Relaxed surfaces of InMgIO6 (P321)

Miller indices refer to the conventional cell with roughly a = 8.8 Å, c = 4.8 Å. A slab's termination, or an adsorbate's site, needn't be the most stable one. Unless it was free, the lattice is the bulk crystal's, which may come from another functional.

A (30-32) slab (18 I, 18 In, 18 Mg and 108 O atoms), relaxed in r2SCAN+rVV10:
162
Lattice="8.68 0 0 0 20.7551 0 0 0 24.0781" pbc="T T F"
O 4.502 7.021 7.004
O 5.766 6.866 7.104
O 6.027 14.105 7.087
O 8.386 20.641 7.174
O 4.128 0.151 7.356
I 4.31 15.313 7.354
O 3.409 13.541 7.488
O 5.419 20.475 7.531
O 8.071 3.096 7.632
O 0.278 13.856 7.552
O 5.845 16.677 7.588
I 8.647 18.809 7.551
O 8.382 7.014 7.684
Mg 6.608 4.397 7.834
I 0.002 12.018 7.769
In 7.066 1.334 7.898
O 5.476 10.075 7.911
Mg 5.283 12.493 7.865
In 7.519 15.345 7.87
O 3.046 16.551 7.9
O 5.456 2.795 8.049
In 7 8.646 7.971
O 0.22 16.898 7.98
O 8.548 10.036 8.115
O 2.82 2.864 8.173
Mg 5.503 18.467 8.216
O 2.869 9.691 8.282
O 1.445 19.032 8.635
Mg 0.972 3.286 8.823
O 7.152 12.237 8.834
O 4.489 4.955 8.918
O 7.343 18.867 8.885
O 1.341 5.312 8.98
O 1.247 11.923 9.116
In 2.781 20.697 9.165
O 4.523 14.869 9.256
Mg 1.782 16.932 9.343
I 4.157 3.137 9.374
O 7.283 5.308 9.378
I 4.255 9.947 9.401
O 4.248 11.811 9.354
O 4.073 18.956 9.361
O 1.106 1.211 9.547
I 0.012 6.545 9.457
In 2.791 13.442 9.541
In 3.195 6.451 9.575
O 4.627 8.069 9.63
Mg 1.273 9.768 9.582
O 1.448 7.734 9.705
O 4.169 1.322 9.91
O 7.483 7.927 9.896
O 7.162 0.903 9.972
O 1.365 15.002 9.998
O 7.323 15.05 9.957
O 2.862 3.622 10.637
O 5.729 10.097 10.609
O 8.583 3.111 10.692
O 5.526 3.213 10.715
O 5.663 17.41 10.746
O 2.988 9.966 10.798
Mg 5.561 15.381 10.924
O 0.203 17.027 10.922
I 8.651 1.284 11.043
In 7.018 11.839 10.985
O 2.976 17.251 11.014
O 8.621 10.315 11.075
Mg 6.047 8.179 11.246
I 4.254 18.612 11.19
In 7.477 18.611 11.167
Mg 5.588 1.153 11.331
O 0.035 6.042 11.26
I 8.653 15.179 11.263
O 2.97 19.943 11.335
In 7.058 4.534 11.408
O 5.534 13.291 11.391
O 5.645 19.849 11.395
O 0.202 20.193 11.376
O 8.582 13.316 11.56
O 3.006 6.286 11.683
O 2.865 12.977 11.66
O 5.695 6.224 11.782
O 1.355 1.484 12.296
O 7.346 1.422 12.395
O 7.205 15.486 12.418
O 4.242 15.147 12.518
In 2.718 3.174 12.67
Mg 1.248 6.555 12.747
O 4.542 8.27 12.702
O 7.31 8.52 12.743
O 1.305 8.614 12.683
O 1.194 15.172 12.687
O 4.375 1.666 12.818
I 4.313 13.284 12.815
Mg 1.707 20.284 12.832
In 3.137 9.852 12.912
I 8.594 9.851 12.888
I 4.311 6.424 13.035
O 4.281 18.148 13.003
O 7.316 11.212 13.064
In 2.678 16.624 13.093
O 4.543 11.436 13.156
Mg 1.221 13.082 13.154
O 1.323 11.053 13.332
O 7.328 18.497 13.28
O 7.202 4.086 13.441
O 1.186 4.495 13.363
O 4.243 4.597 13.386
O 1.389 18.366 13.469
O 2.822 6.805 14.106
O 2.983 13.413 14.121
O 5.705 13.461 14.08
O 8.509 6.386 14.168
O 3.143 20.536 14.182
O 0.287 20.394 14.448
O 5.788 20.729 14.374
In 7.535 1.257 14.503
O 5.446 6.497 14.531
In 7.131 15.021 14.537
Mg 5.613 18.695 14.496
I 4.352 1.163 14.621
O 2.943 2.4 14.7
I 8.497 4.571 14.704
O 8.413 9.507 14.717
Mg 6.122 11.531 14.736
O 8.588 16.652 14.724
I 8.595 18.516 14.678
O 0.183 13.594 14.822
In 7.121 7.766 14.913
O 5.587 16.54 14.962
O 5.682 2.396 15.098
O 0.149 2.753 15.16
O 3.003 9.596 15.193
O 2.812 16.226 15.244
Mg 5.312 4.422 15.255
O 5.785 9.431 15.443
O 7.209 18.772 15.796
O 7.16 4.844 15.905
Mg 1.163 9.996 15.862
O 1.116 4.913 16.03
O 4.208 18.427 15.963
O 4.56 11.565 16.098
In 2.66 19.817 16.107
Mg 2.268 3.311 16.244
In 2.726 6.374 16.18
O 7.386 11.912 16.178
In 3.179 13.118 16.208
Mg 0.943 15.97 16.213
O 1.135 18.388 16.167
I 4.342 16.445 16.309
O 4.042 0.694 16.394
O 3.731 4.612 16.446
O 1.079 7.988 16.547
I 4.307 9.654 16.527
O 1.505 11.786 16.49
O 4.618 14.608 16.526
O 7.749 14.922 16.59
O 8.468 7.557 16.722
I 8.65 13.15 16.724
O 4.046 7.822 16.904
O 1.426 0.842 16.974
O 1.687 14.358 16.991
O 0.162 0.687 17.074

A (30-32) slab (18 I, 18 In, 18 Mg and 108 O atoms), relaxed in r2SCAN+rVV10:
162
Lattice="8.68 0 0 0 20.7551 0 0 0 24.0781" pbc="T T F"
O 5.69 6.917 7.115
O 4.419 7.069 7.089
O 6.027 14.098 7.092
O 8.394 20.638 7.178
O 4.125 0.133 7.353
I 4.314 15.308 7.359
O 3.411 13.539 7.488
O 0.28 13.853 7.543
I 8.652 18.805 7.55
O 5.423 20.466 7.535
O 8.074 3.078 7.648
O 5.848 16.673 7.588
O 8.352 7.009 7.673
I 0.004 12.016 7.767
In 7.066 1.317 7.912
Mg 6.61 4.367 7.853
O 5.476 10.093 7.917
Mg 5.286 12.477 7.861
In 7.523 15.341 7.869
O 3.047 16.55 7.891
In 6.989 8.651 7.976
O 0.223 16.894 7.979
O 5.455 2.774 8.055
O 8.545 10.034 8.115
O 2.821 2.847 8.179
Mg 5.503 18.465 8.211
O 2.873 9.699 8.287
O 1.449 19.027 8.636
Mg 0.977 3.277 8.835
O 7.157 12.24 8.833
O 4.493 4.94 8.914
O 7.345 18.863 8.882
O 1.339 5.311 8.961
O 1.249 11.922 9.114
In 2.785 20.696 9.164
O 4.519 14.874 9.259
Mg 1.786 16.932 9.34
I 4.158 3.126 9.38
O 7.282 5.305 9.378
I 0.012 6.542 9.446
I 4.256 9.958 9.41
O 4.25 11.822 9.362
O 4.076 18.951 9.362
In 3.207 6.46 9.539
In 2.791 13.442 9.543
O 1.107 1.206 9.559
O 4.633 8.086 9.645
Mg 1.271 9.767 9.583
O 1.451 7.733 9.679
O 4.171 1.315 9.925
O 7.489 7.929 9.896
O 7.164 0.898 9.989
O 1.366 15.001 9.994
O 7.324 15.048 9.955
O 2.859 3.617 10.637
O 5.733 10.109 10.614
O 8.585 3.107 10.705
O 5.528 3.21 10.72
O 5.667 17.407 10.747
O 2.985 9.977 10.802
Mg 5.564 15.381 10.926
O 0.205 17.026 10.92
In 7.023 11.845 10.986
O 2.981 17.245 11.012
I 8.655 1.28 11.058
O 8.623 10.319 11.075
O 0.044 6.041 11.249
Mg 6.054 8.188 11.246
I 4.257 18.608 11.19
In 7.479 18.611 11.163
Mg 5.595 1.15 11.345
I 8.656 15.18 11.261
O 2.972 19.936 11.335
In 7.06 4.535 11.408
O 5.537 13.293 11.395
O 5.646 19.845 11.4
O 0.206 20.187 11.381
O 8.587 13.316 11.557
O 3.016 6.294 11.66
O 2.867 12.98 11.662
O 5.704 6.23 11.774
O 1.364 1.478 12.304
O 7.356 1.414 12.418
O 7.207 15.484 12.416
O 4.247 15.147 12.521
In 2.72 3.173 12.67
Mg 1.255 6.558 12.733
O 4.546 8.276 12.697
O 7.312 8.527 12.743
O 1.306 8.618 12.678
O 1.197 15.17 12.684
O 4.384 1.667 12.829
I 4.316 13.283 12.817
Mg 1.714 20.275 12.832
In 3.139 9.852 12.915
I 8.597 9.855 12.888
I 4.315 6.428 13.02
O 4.283 18.144 13.003
O 7.321 11.218 13.066
In 2.683 16.618 13.092
O 4.545 11.438 13.158
Mg 1.224 13.082 13.152
O 1.327 11.056 13.331
O 7.325 18.486 13.276
O 7.199 4.091 13.441
O 1.188 4.498 13.358
O 4.245 4.601 13.373
O 1.393 18.354 13.464
O 2.824 6.81 14.089
O 2.984 13.415 14.123
O 5.706 13.462 14.084
O 8.511 6.393 14.153
O 3.149 20.534 14.182
O 0.293 20.377 14.433
O 5.791 20.73 14.399
In 7.547 1.248 14.539
O 5.447 6.502 14.519
In 7.131 15.021 14.535
Mg 5.611 18.696 14.496
I 4.352 1.166 14.632
O 2.942 2.403 14.7
I 8.498 4.582 14.698
O 8.416 9.512 14.717
Mg 6.126 11.532 14.738
O 8.59 16.642 14.716
I 8.596 18.505 14.668
O 0.179 13.589 14.819
In 7.125 7.767 14.914
O 5.589 16.541 14.964
O 5.679 2.397 15.117
O 0.153 2.768 15.164
Mg 5.317 4.431 15.243
O 3.005 9.6 15.196
O 2.817 16.223 15.245
O 5.789 9.436 15.442
O 7.213 18.764 15.791
O 7.161 4.861 15.899
Mg 1.163 9.998 15.867
O 1.115 4.934 16.023
O 4.205 18.429 15.963
O 4.563 11.569 16.099
In 2.649 19.812 16.102
Mg 2.27 3.341 16.226
In 2.726 6.391 16.166
O 7.387 11.913 16.187
In 3.183 13.122 16.209
Mg 0.946 15.986 16.217
O 1.136 18.37 16.161
I 4.344 16.447 16.311
O 4.012 0.699 16.405
O 3.734 4.63 16.43
O 1.083 7.997 16.543
I 4.312 9.658 16.528
O 1.508 11.79 16.49
O 4.62 14.61 16.535
O 7.751 14.924 16.59
O 8.466 7.575 16.726
I 8.654 13.155 16.719
O 4.054 7.825 16.9
O 0.079 0.639 16.99
O 1.35 0.791 16.963
O 1.687 14.365 16.986

A (10-10) slab (6 I, 6 In, 6 Mg and 36 O atoms), relaxed in r2SCAN+rVV10:
54
Lattice="4.7696 0 0 0 8.68 0 0 0 29.9869" pbc="T T F"
O 1.799 7.342 7.591
O 4.117 8.476 7.59
O 1.869 1.514 7.892
I 2.634 0.019 8.596
In 0.251 6.791 8.765
Mg 2.536 2.893 9.224
O 3.781 4.377 9.571
O 3.326 7.267 9.709
O 3.44 1.254 9.795
O 1.221 8.413 10.024
O 1.117 5.599 10.335
O 1.074 2.924 10.508
I 4.766 4.319 11.148
In 0.103 1.072 11.281
Mg 2.342 6.885 11.316
O 3.741 2.95 11.902
O 3.735 5.625 12.021
O 3.481 8.421 12.261
O 1.066 4.435 12.705
O 1.411 1.323 12.942
O 1.355 7.336 13.029
Mg 2.398 3.072 13.398
I 2.449 8.679 13.787
In 4.761 5.918 13.953
O 3.498 1.45 14.336
O 3.373 4.398 14.649
O 3.476 7.444 14.751
O 1.294 3.103 15.236
O 1.396 0.058 15.338
O 1.272 5.79 15.651
In 0.009 1.578 16.034
I 2.321 4.339 16.2
Mg 2.372 7.412 16.589
O 3.414 2.996 16.958
O 3.359 5.663 17.045
O 3.703 0.095 17.282
O 1.289 4.081 17.726
O 1.035 1.285 17.966
O 1.029 7.29 18.085
Mg 2.428 2.545 18.671
In 4.666 5.412 18.706
I 0.004 8.659 18.839
O 3.696 7.264 19.479
O 3.653 1.259 19.652
O 3.549 4.073 19.963
O 1.33 5.594 20.192
O 1.444 2.927 20.278
O 0.988 0.037 20.416
Mg 2.234 7.233 20.763
In 4.518 2.451 21.222
I 2.136 4.359 21.391
O 2.901 5.854 22.095
O 2.971 3.002 22.396
O 0.653 4.136 22.397

A (30-32) slab (27 I, 27 In, 27 Mg and 162 O atoms), relaxed in r2SCAN+rVV10 with the first 87 atoms held:
243
Lattice="8.68 0 0 0 20.7551 0 0 0 29.2605" pbc="T T F"
O 3.014 6.306 11.607
O 5.715 6.245 11.665
O 2.89 12.981 11.726
O 1.375 1.462 12.413
O 7.23 15.482 12.352
O 7.354 1.402 12.471
O 4.577 8.27 12.632
O 1.383 8.633 12.62
O 4.292 15.148 12.557
O 1.213 15.184 12.636
In 2.742 3.137 12.722
Mg 1.275 6.621 12.698
O 7.385 8.523 12.725
O 4.252 1.525 12.801
I 4.34 6.431 12.929
I 0 9.865 12.903
In 3.196 9.865 12.903
I 4.34 13.299 12.877
Mg 1.79 20.242 12.903
O 4.252 18.205 13.005
O 7.385 11.206 13.081
Mg 1.275 13.108 13.108
In 2.742 16.593 13.084
O 1.213 4.545 13.17
O 4.292 4.582 13.248
O 1.383 11.096 13.185
O 4.577 11.459 13.174
O 7.354 18.328 13.334
O 1.375 18.267 13.392
O 7.23 4.248 13.453
O 2.89 6.749 14.08
O 5.715 13.484 14.141
O 3.014 13.423 14.199
O 8.632 6.414 14.285
O 5.723 20.655 14.348
O 5.553 6.451 14.363
In 7.082 15.158 14.449
Mg 5.615 18.643 14.425
O 0.237 20.292 14.359
O 8.592 13.547 14.528
O 3.045 20.545 14.452
I 4.34 1.131 14.63
In 7.536 1.131 14.63
I 0 4.566 14.604
Mg 6.13 11.509 14.63
O 8.592 9.471 14.732
I 0 18.452 14.656
O 3.045 2.473 14.808
Mg 5.615 4.375 14.835
In 7.082 7.86 14.811
O 5.723 2.363 14.913
O 0.237 2.726 14.901
O 5.553 16.567 14.897
O 8.632 16.603 14.976
O 5.715 9.534 15.12
O 3.014 9.595 15.062
O 2.89 16.269 15.181
O 7.23 18.77 15.807
O 7.354 4.69 15.926
O 1.375 4.751 15.868
O 4.292 18.436 16.012
O 4.577 11.558 16.087
O 1.383 11.922 16.075
O 1.213 18.472 16.091
In 2.742 6.425 16.177
Mg 1.275 9.909 16.153
O 7.385 11.812 16.18
O 4.252 4.813 16.256
I 4.34 16.587 16.332
Mg 1.79 2.776 16.358
I 4.34 9.719 16.384
I 0 13.153 16.358
In 3.196 13.153 16.358
O 4.252 0.738 16.46
O 7.385 14.495 16.536
In 2.742 19.881 16.539
O 1.213 7.834 16.625
O 1.383 14.385 16.64
O 4.577 14.748 16.629
Mg 1.275 16.397 16.563
O 4.292 7.87 16.703
O 1.375 0.8 16.847
O 7.354 0.861 16.789
O 7.23 7.536 16.908
O 2.89 10.037 17.535
O 5.715 16.772 17.596
O 3.014 16.712 17.654
O 5.667 6.923 7.148
O 6.043 14.097 7.087
O 4.388 7.074 7.164
O 8.444 20.656 7.222
O 4.156 0.127 7.357
I 4.338 15.303 7.367
O 3.428 13.547 7.5
O 0.301 13.855 7.51
O 5.451 20.462 7.536
O 8.371 7.007 7.64
O 5.879 16.669 7.578
I 8.678 18.815 7.559
O 8.116 3.061 7.698
Mg 6.643 4.341 7.848
I 0.033 12.017 7.76
In 7.556 15.346 7.835
In 7.005 8.659 7.944
O 5.502 10.122 7.908
Mg 5.322 12.466 7.852
O 3.103 16.583 7.889
In 7.1 1.307 7.971
O 0.261 16.899 7.953
O 5.485 2.759 8.083
O 8.57 10.036 8.101
O 2.843 2.805 8.206
Mg 5.522 18.459 8.197
O 2.899 9.729 8.279
O 1.478 19.028 8.648
O 7.19 12.246 8.827
Mg 1.012 3.263 8.901
O 4.512 4.913 8.94
O 7.365 18.855 8.887
O 1.367 5.311 8.959
O 1.274 11.931 9.112
In 2.8 20.707 9.178
O 7.318 5.304 9.35
O 4.538 14.879 9.269
Mg 1.822 16.941 9.324
I 4.18 3.104 9.408
I 0.039 6.553 9.416
I 4.281 9.977 9.405
O 4.29 11.845 9.37
O 4.114 18.969 9.366
In 3.246 6.487 9.471
O 1.14 1.205 9.645
O 1.478 7.745 9.632
O 4.664 8.114 9.633
Mg 1.288 9.781 9.589
In 2.827 13.43 9.573
O 4.224 1.286 9.93
O 7.512 7.937 9.854
O 7.349 15.044 9.915
O 7.201 0.884 10.042
O 1.408 15.005 9.955
O 5.757 10.127 10.612
O 2.873 3.56 10.663
O 8.608 3.098 10.773
O 5.551 3.189 10.757
O 3.016 10.003 10.79
O 5.691 17.398 10.78
Mg 5.595 15.361 10.922
O 0.224 17.024 10.871
In 7.057 11.842 10.995
O 3.019 17.24 11.001
I 8.676 1.266 11.14
O 8.618 10.29 11.068
O 0.046 6.08 11.228
Mg 6.11 8.214 11.22
I 0.009 15.175 11.209
I 4.282 18.61 11.186
In 7.512 18.6 11.184
O 2.998 19.937 11.349
Mg 5.614 1.133 11.38
In 7.078 4.549 11.363
O 5.565 13.293 11.445
O 5.688 19.829 11.421
O 0.233 20.168 11.443
O 8.629 13.318 11.495
O 0.233 2.85 17.817
O 5.688 3.189 17.839
O 5.565 9.725 17.816
O 8.629 9.7 17.765
Mg 5.614 1.13 17.88
O 2.998 3.081 17.911
In 7.078 18.469 17.897
Mg 6.11 14.804 18.041
O 0.046 16.938 18.032
I 8.676 0.997 18.12
I 4.282 4.407 18.074
In 7.512 4.418 18.076
I 0.009 7.843 18.052
O 8.618 12.728 18.192
O 3.019 5.778 18.26
Mg 5.595 7.657 18.339
In 7.057 11.176 18.266
O 0.224 5.994 18.389
O 5.691 5.62 18.48
O 3.016 13.015 18.47
O 5.551 19.829 18.503
O 8.608 19.92 18.487
O 5.757 12.891 18.649
O 2.873 19.458 18.598
O 7.201 1.379 19.219
O 4.224 0.976 19.331
O 1.408 8.013 19.305
O 7.349 7.974 19.345
O 7.512 15.081 19.407
O 1.14 1.058 19.615
O 4.664 14.904 19.627
O 1.478 15.273 19.629
In 2.827 9.588 19.688
Mg 1.288 13.237 19.672
I 0.039 16.464 19.845
In 3.246 16.531 19.789
O 4.114 4.049 19.895
Mg 1.822 6.077 19.937
O 4.29 11.173 19.891
I 4.281 13.04 19.856
O 7.318 17.714 19.911
I 4.18 19.914 19.852
O 4.538 8.139 19.991
In 2.8 2.31 20.082
O 1.274 11.087 20.148
O 1.367 17.707 20.301
O 4.512 18.105 20.32
O 7.365 4.163 20.374
O 7.19 10.772 20.433
Mg 1.012 19.754 20.36
O 1.478 3.99 20.613
O 2.899 13.289 20.981
Mg 5.522 4.559 21.063
O 2.843 20.213 21.054
O 8.57 12.982 21.159
O 5.485 20.259 21.177
In 7.1 0.955 21.289
O 0.261 6.119 21.308
In 7.005 14.359 21.317
O 3.103 6.435 21.372
In 7.556 7.672 21.426
Mg 5.322 10.552 21.408
O 5.502 12.895 21.352
Mg 6.643 18.677 21.412
I 0.033 11 21.501
O 8.371 16.011 21.62
O 8.116 19.957 21.562
O 5.451 2.556 21.725
I 8.678 4.203 21.702
O 5.879 6.349 21.683
O 0.301 9.163 21.75
O 3.428 9.471 21.76
O 4.156 2.135 21.903
I 4.338 7.715 21.894
O 8.444 2.362 22.039
O 4.388 15.944 22.097
O 5.667 16.095 22.113
O 6.043 8.921 22.173
